Relaxed structures: Pm-3m Ca3BiN(110) on F-43m TiCoSb(110)

2 cells of Ca3BiN(110) on 3 of TiCoSb(110), with [1-10] along [1-1-2]; the film is strained by +3.7% and +3.7% in the plane and −1.3% along its normal. The learned potential PET-MAD placed the film on the substrate, for up to three pairs of terminations. DFT then relaxed up to 6 Å on each side of the interface, with the rest of the substrate held and the rest of the film rigid, and the same atoms of each slab alone.

The interface (14 Bi, 42 Ca, 33 Co, 14 N, 33 Sb and 33 Ti atoms), relaxed in r2SCAN+rVV10:
169
Lattice="4.1292 5.8395 0 -8.2583 5.8395 0 0 0 60.48" pbc="T T F"
Sb -0.004 2.806 7.45
Sb -4.133 8.646 7.45
Sb -0.004 8.646 7.45
Co -2.069 4.296 7.797
Co 2.061 4.296 7.797
Ti -4.13 5.751 7.763
Ti -0.001 5.751 7.763
Co -2.069 10.136 7.797
Ti -4.13 11.59 7.763
Ti -2.063 2.92 9.608
Ti -6.192 8.759 9.608
Ti -2.063 8.759 9.608
Co -0.003 1.406 9.678
Sb -6.196 5.836 9.724
Sb -2.067 5.836 9.724
Sb 2.063 5.836 9.724
Co -4.132 7.245 9.678
Co -0.003 7.245 9.678
Sb -0.002 2.91 11.715
Sb -4.131 8.75 11.715
Sb -0.002 8.75 11.715
Co -2.066 4.369 11.767
Co 2.063 4.369 11.767
Ti -4.128 5.83 11.755
Ti 0.001 5.83 11.755
Co -2.066 10.209 11.767
Ti -4.128 11.67 11.755
Co 0 1.46 13.791
Ti -2.065 2.92 13.791
Ti 2.065 2.92 13.791
Sb -6.194 5.84 13.791
Sb -2.065 5.84 13.791
Sb 2.065 5.84 13.791
Co -4.129 7.299 13.791
Co 0 7.299 13.791
Ti -2.065 8.759 13.791
Ti 0 0 15.855
Sb -4.129 2.92 15.855
Sb 0 2.92 15.855
Co -6.194 4.38 15.855
Co -2.065 4.38 15.855
Co 2.065 4.38 15.855
Ti -4.129 5.84 15.855
Ti 0 5.84 15.855
Sb -4.129 8.759 15.855
Co 0 1.46 17.92
Ti -2.065 2.92 17.92
Ti 2.065 2.92 17.92
Sb -6.194 5.84 17.92
Sb -2.065 5.84 17.92
Sb 2.065 5.84 17.92
Co -4.129 7.299 17.92
Co 0 7.299 17.92
Ti -2.065 8.759 17.92
Ti 0 0 19.985
Sb -4.129 2.92 19.985
Sb 0 2.92 19.985
Co -6.194 4.38 19.985
Co -2.065 4.38 19.985
Co 2.065 4.38 19.985
Ti -4.129 5.84 19.985
Ti 0 5.84 19.985
Sb -4.129 8.759 19.985
Co 0 1.46 22.049
Ti -2.065 2.92 22.049
Ti 2.065 2.92 22.049
Sb -6.194 5.84 22.049
Sb -2.065 5.84 22.049
Sb 2.065 5.84 22.049
Co -4.129 7.299 22.049
Co 0 7.299 22.049
Ti -2.065 8.759 22.049
Sb -4.125 2.931 24.085
Sb -0.008 2.919 24.127
Co -2.064 4.384 24.138
Co 2.075 4.374 24.121
Ti -4.086 5.822 24.127
Ti -0.015 5.84 24.11
Ti 4.105 5.831 24.12
Sb -4.129 8.745 24.098
Co -2.072 10.213 24.084
Sb -6.184 5.868 26.103
Co -0.012 7.318 26.077
Ti -2.086 8.72 26.119
Co -0.012 1.431 26.186
Ti -2.126 2.924 26.239
Sb 1.979 5.866 26.186
Co -4.09 7.21 26.155
Ti -6.141 8.77 26.165
Sb -1.958 5.796 26.28
Co -2.111 10.117 27.97
Ti -4.101 5.699 28.147
Ti -4.149 11.562 28.066
Sb 0.088 2.96 28.188
Co 2.132 4.436 28.191
Sb -0.141 8.574 28.236
Sb -4.155 8.597 28.309
Co -2.169 4.32 28.371
Ti 0.084 5.586 29.078
Ca -2.082 1.693 29.991
Ca -6.389 4.53 30.393
N 0.438 5.903 30.886
Ca 2.708 4.03 31.047
Ca -1.732 7.315 31.102
Bi -3.314 4.501 31.239
Bi 0.567 1.291 31.524
N -3.43 8.889 31.653
Ca -0.489 4.331 32.791
Ca -4.587 7.21 32.937
Ca 1.62 7.299 33.174
Ca -2.706 10.148 33.388
N -1.476 2.936 34.694
Ca -3.496 4.444 34.746
Bi -1.409 7.305 34.747
Ca 0.63 1.546 34.797
Bi 2.557 4.405 34.757
N -5.561 5.865 34.811
Ca -0.41 4.43 36.47
Ca -4.539 7.35 36.47
Ca 1.654 7.35 36.47
Ca -2.475 10.269 36.47
Bi 0.622 1.51 38.171
Bi -3.507 4.43 38.171
Ca 2.687 4.43 38.171
N 0.622 5.89 38.171
Ca -1.443 7.35 38.171
N -3.507 8.809 38.171
Ca -0.41 4.43 39.872
Ca -4.539 7.35 39.872
Ca 1.654 7.35 39.872
Ca -2.475 10.269 39.872
Ca 0.622 1.51 41.574
N -1.443 2.97 41.574
Ca -3.507 4.43 41.574
Bi 2.687 4.43 41.574
N -5.572 5.89 41.574
Bi -1.443 7.35 41.574
Ca -0.41 4.43 43.275
Ca -4.539 7.35 43.275
Ca 1.654 7.35 43.275
Ca -2.475 10.269 43.275
Bi 0.622 1.51 44.976
Bi -3.507 4.43 44.976
Ca 2.687 4.43 44.976
N 0.622 5.89 44.976
Ca -1.443 7.35 44.976
N -3.507 8.809 44.976
Ca -0.41 4.43 46.677
Ca -4.539 7.35 46.677
Ca 1.654 7.35 46.677
Ca -2.475 10.269 46.677
N -1.441 2.972 48.348
Bi 2.643 4.378 48.333
N -5.57 5.892 48.348
Bi -1.487 7.298 48.333
Ca 0.635 1.532 48.365
Ca -3.494 4.452 48.365
Ca 1.597 7.271 49.888
Ca -2.532 10.191 49.888
Ca -0.495 4.309 50.285
Ca -4.624 7.229 50.285
Ca 2.617 4.332 51.677
N 0.702 6.017 51.681
Ca -1.513 7.252 51.677
N -3.427 8.937 51.681
Bi 0.541 1.406 51.781
Bi -3.588 4.326 51.781
Ca 1.696 7.422 53.058
Ca -2.433 10.341 53.058

The strained slab of Pm-3m Ca3BiN(110) alone (14 Bi, 42 Ca and 14 N atoms), relaxed in r2SCAN+rVV10:
70
Lattice="4.1292 5.8395 0 -8.2583 5.8395 0 0 0 36" pbc="T T F"
Ca 1.701 7.41 6.514
Ca -2.426 10.332 6.515
Bi 0.52 1.36 7.785
Bi -3.609 4.279 7.785
Ca 2.613 4.315 7.895
N 0.7 5.992 7.879
Ca -1.519 7.237 7.895
N -3.429 8.913 7.879
Ca -0.512 4.279 9.274
Ca -4.643 7.196 9.277
Ca 1.581 7.238 9.673
Ca -2.548 10.157 9.674
Ca 0.622 1.503 11.202
N -1.457 2.94 11.197
Ca -3.506 4.422 11.202
Bi 2.638 4.351 11.216
N -5.586 5.86 11.196
Bi -1.492 7.271 11.216
Ca -0.419 4.407 12.896
Ca -4.548 7.327 12.896
Ca 1.645 7.327 12.896
Ca -2.484 10.247 12.896
Bi 0.613 1.488 14.598
Bi -3.516 4.407 14.598
Ca 2.678 4.407 14.598
N 0.613 5.867 14.598
Ca -1.451 7.327 14.598
N -3.516 8.787 14.598
Ca -0.419 4.407 16.299
Ca -4.548 7.327 16.299
Ca 1.645 7.327 16.299
Ca -2.484 10.247 16.299
Ca 0.613 1.488 18
N -1.451 2.947 18
Ca -3.516 4.407 18
Bi 2.678 4.407 18
N -5.58 5.867 18
Bi -1.451 7.327 18
Ca -0.419 4.407 19.701
Ca -4.548 7.327 19.701
Ca 1.645 7.327 19.701
Ca -2.484 10.247 19.701
Bi 0.613 1.488 21.402
Bi -3.516 4.407 21.402
Ca 2.678 4.407 21.402
N 0.613 5.867 21.402
Ca -1.451 7.327 21.402
N -3.516 8.787 21.402
Ca -0.419 4.407 23.103
Ca -4.548 7.327 23.103
Ca 1.645 7.327 23.103
Ca -2.484 10.247 23.103
Ca 0.626 1.509 24.792
N -1.45 2.95 24.775
Ca -3.503 4.429 24.792
Bi 2.634 4.355 24.759
N -5.579 5.87 24.775
Bi -1.495 7.275 24.759
Ca 1.588 7.248 26.315
Ca -2.541 10.168 26.315
Ca -0.504 4.287 26.711
Ca -4.633 7.207 26.711
Ca 2.608 4.31 28.103
N 0.694 5.994 28.107
Ca -1.521 7.229 28.103
N -3.436 8.914 28.107
Bi 0.532 1.383 28.207
Bi -3.597 4.303 28.207
Ca 1.687 7.399 29.484
Ca -2.442 10.319 29.484
